Relaxed surfaces of KCu4S3 (P4/mmm)

Miller indices refer to the conventional cell with roughly a = 3.9 Å, c = 9.3 Å. A slab's termination, or an adsorbate's site, needn't be the most stable one. Unless it was free, the lattice is the bulk crystal's, which may come from another functional.

A (102) slab (12 Cu, 3 K and 9 S atoms), relaxed in r2SCAN with the first 8 atoms held:
24
Lattice="3.8495 0 0 0 12.0971 0 0 0 23.3969" pbc="T T F"
Cu 1.925 12.095 10.749
Cu 0 3.524 11.163
S 1.925 9.906 11.438
S 0 1.149 11.698
K 0 7.197 11.698
S 1.925 4.489 11.959
Cu 0 10.87 12.234
Cu 1.925 2.299 12.648
S 1.925 0.281 8.422
Cu 0 5.977 8.492
Cu 1.925 2.548 8.572
S 0 3.702 8.574
S 1.925 7.011 8.747
K 0 9.662 8.758
Cu 0 1.051 9.267
Cu 1.925 4.935 9.762
Cu 1.925 9.459 13.635
Cu 0 1.246 14.13
K 0 4.732 14.639
S 1.925 7.383 14.65
S 0 10.692 14.823
Cu 1.925 11.846 14.825
Cu 0 8.417 14.904
S 1.925 2.016 14.974

A (102) slab (12 Cu, 3 K and 9 S atoms), relaxed in r2SCAN with the first 14 atoms held:
24
Lattice="3.8495 0 0 0 12.0971 0 0 0 23.3969" pbc="T T F"
S 1.925 0.281 7.172
Cu 0 5.977 7.242
Cu 1.925 2.548 7.322
S 0 3.702 7.324
S 1.925 7.011 7.497
K 0 9.662 7.508
Cu 0 1.051 8.017
Cu 1.925 4.935 8.512
Cu 1.925 12.095 9.499
Cu 0 3.524 9.913
S 1.925 9.906 10.188
S 0 1.149 10.448
K 0 7.197 10.448
S 1.925 4.489 10.709
Cu 0 10.698 11.326
Cu 1.925 2.278 11.352
Cu 1.925 9.21 12.279
Cu 0 1.199 12.891
K 0 4.723 13.394
S 1.925 7.355 13.528
Cu 1.925 11.846 13.62
S 1.925 2.031 13.68
Cu 0 8.445 13.716
S 0 10.715 13.662

A (102) slab with H added as an adsorbate (24 Cu, 1 H, 6 K and 18 S atoms), relaxed in r2SCAN with the first 28 atoms held:
49
Lattice="7.6991 0 0 0 12.0971 0 0 0 23.3969" pbc="T T F"
S 1.925 0.281 7.172
S 5.774 0.281 7.172
Cu 0 5.977 7.242
Cu 3.85 5.977 7.242
Cu 1.925 2.548 7.322
Cu 5.774 2.548 7.322
S 0 3.702 7.324
S 3.85 3.702 7.324
S 1.925 7.011 7.497
S 5.774 7.011 7.497
K 0 9.662 7.508
K 3.85 9.662 7.508
Cu 0 1.051 8.017
Cu 3.85 1.051 8.017
Cu 1.925 4.935 8.512
Cu 5.774 4.935 8.512
Cu 1.925 12.095 9.499
Cu 5.774 12.095 9.499
Cu 0 3.524 9.913
Cu 3.85 3.524 9.913
S 1.925 9.906 10.188
S 5.774 9.906 10.188
S 0 1.149 10.448
S 3.85 1.149 10.448
K 0 7.197 10.448
K 3.85 7.197 10.448
S 1.925 4.489 10.709
S 5.774 4.489 10.709
Cu 3.893 10.964 10.697
Cu 1.882 2.265 11.371
Cu 5.79 2.273 11.371
Cu 7.689 10.447 11.465
Cu 5.313 9.517 12.379
Cu 2.421 9.964 12.353
Cu 7.662 1.035 12.846
Cu 3.792 1.331 12.871
S 5.647 7.349 13.245
K 7.576 4.581 13.375
K 3.826 4.661 13.387
Cu 7.496 8.571 13.537
S 1.85 2.037 13.712
S 5.754 1.958 13.697
S 7.664 10.789 13.723
Cu 5.597 11.778 13.661
Cu 3.669 8.225 13.767
Cu 1.968 11.898 13.844
S 1.675 7.249 13.975
S 3.767 10.526 14.067
H 1.513 7.394 15.304

A (102) slab with H added as an adsorbate (24 Cu, 1 H, 6 K and 18 S atoms), relaxed in r2SCAN with the first 28 atoms held:
49
Lattice="7.6991 0 0 0 12.0971 0 0 0 23.3969" pbc="T T F"
S 1.925 0.281 7.172
S 5.774 0.281 7.172
Cu 0 5.977 7.242
Cu 3.85 5.977 7.242
Cu 1.925 2.548 7.322
Cu 5.774 2.548 7.322
S 0 3.702 7.324
S 3.85 3.702 7.324
S 1.925 7.011 7.497
S 5.774 7.011 7.497
K 0 9.662 7.508
K 3.85 9.662 7.508
Cu 0 1.051 8.017
Cu 3.85 1.051 8.017
Cu 1.925 4.935 8.512
Cu 5.774 4.935 8.512
Cu 1.925 12.095 9.499
Cu 5.774 12.095 9.499
Cu 0 3.524 9.913
Cu 3.85 3.524 9.913
S 1.925 9.906 10.188
S 5.774 9.906 10.188
S 0 1.149 10.448
S 3.85 1.149 10.448
K 0 7.197 10.448
K 3.85 7.197 10.448
S 1.925 4.489 10.709
S 5.774 4.489 10.709
Cu 0.001 10.53 11.42
Cu 3.851 10.53 11.416
Cu 5.784 2.241 11.48
Cu 1.859 2.393 11.515
Cu 1.92 9.072 12.217
Cu 5.771 9.093 12.225
Cu 3.5 0.738 12.594
Cu 0.19 0.753 12.618
K 3.812 4.724 13.43
K 0.004 4.821 13.351
S 1.911 7.386 13.632
S 5.76 7.364 13.594
Cu 3.848 8.501 13.709
Cu 7.682 8.507 13.712
Cu 5.694 12.005 13.726
S 1.893 1.985 13.765
S 3.828 10.779 13.758
S 7.589 10.783 13.761
S 5.755 2.147 13.854
Cu 1.857 11.796 14.048
H 7.057 2.264 14.24

A (102) slab with CH3 added as an adsorbate (1 C, 24 Cu, 3 H, 6 K and 18 S atoms), relaxed in r2SCAN with the first 28 atoms held:
52
Lattice="7.6991 0 0 0 12.0971 0 0 0 23.3969" pbc="T T F"
S 1.925 0.281 7.172
S 5.774 0.281 7.172
Cu 0 5.977 7.242
Cu 3.85 5.977 7.242
Cu 1.925 2.548 7.322
Cu 5.774 2.548 7.322
S 0 3.702 7.324
S 3.85 3.702 7.324
S 1.925 7.011 7.497
S 5.774 7.011 7.497
K 0 9.662 7.508
K 3.85 9.662 7.508
Cu 0 1.051 8.017
Cu 3.85 1.051 8.017
Cu 1.925 4.935 8.512
Cu 5.774 4.935 8.512
Cu 1.925 12.095 9.499
Cu 5.774 12.095 9.499
Cu 0 3.524 9.913
Cu 3.85 3.524 9.913
S 1.925 9.906 10.188
S 5.774 9.906 10.188
S 0 1.149 10.448
S 3.85 1.149 10.448
K 0 7.197 10.448
K 3.85 7.197 10.448
S 1.925 4.489 10.709
S 5.774 4.489 10.709
Cu 3.892 10.966 10.708
Cu 1.883 2.264 11.37
Cu 5.795 2.275 11.373
Cu 7.694 10.437 11.463
Cu 5.307 9.518 12.383
Cu 2.421 9.933 12.355
Cu 7.663 1.031 12.844
Cu 3.795 1.337 12.86
S 5.664 7.352 13.25
K 7.598 4.598 13.359
K 3.819 4.667 13.37
Cu 7.535 8.566 13.488
S 1.853 2.029 13.712
S 5.756 1.958 13.698
Cu 3.67 8.196 13.749
S 7.663 10.789 13.722
Cu 5.593 11.778 13.665
Cu 1.974 11.888 13.832
S 1.672 7.283 14.079
S 3.768 10.512 14.064
C 1.471 7.601 15.879
H 1.598 8.664 16.073
H 0.471 7.293 16.18
H 2.217 7.036 16.433

A (102) slab (24 Cu, 6 K and 18 S atoms), relaxed in r2SCAN with the first 28 atoms held:
48
Lattice="7.6991 0 0 0 12.0971 0 0 0 23.3969" pbc="T T F"
S 1.925 0.281 7.172
S 5.774 0.281 7.172
Cu 0 5.977 7.242
Cu 3.85 5.977 7.242
Cu 1.925 2.548 7.322
Cu 5.774 2.548 7.322
S 0 3.702 7.324
S 3.85 3.702 7.324
S 1.925 7.011 7.497
S 5.774 7.011 7.497
K 0 9.662 7.508
K 3.85 9.662 7.508
Cu 0 1.051 8.017
Cu 3.85 1.051 8.017
Cu 1.925 4.935 8.512
Cu 5.774 4.935 8.512
Cu 1.925 12.095 9.499
Cu 5.774 12.095 9.499
Cu 0 3.524 9.913
Cu 3.85 3.524 9.913
S 1.925 9.906 10.188
S 5.774 9.906 10.188
S 0 1.149 10.448
S 3.85 1.149 10.448
K 0 7.197 10.448
K 3.85 7.197 10.448
S 1.925 4.489 10.709
S 5.774 4.489 10.709
Cu 0 10.66 11.331
Cu 3.849 10.7 11.327
Cu 1.921 2.28 11.353
Cu 5.778 2.28 11.353
Cu 1.942 9.211 12.281
Cu 5.759 9.214 12.282
Cu 0.001 1.193 12.879
Cu 3.85 1.219 12.865
K 0.001 4.715 13.392
K 3.85 4.721 13.394
S 1.922 7.348 13.521
S 5.78 7.349 13.521
Cu 1.935 11.842 13.616
Cu 5.766 11.84 13.616
S 1.925 2.022 13.68
S 5.776 2.02 13.68
Cu 0.002 8.448 13.697
Cu 3.851 8.426 13.715
S 0.001 10.716 13.665
S 3.85 10.695 13.666
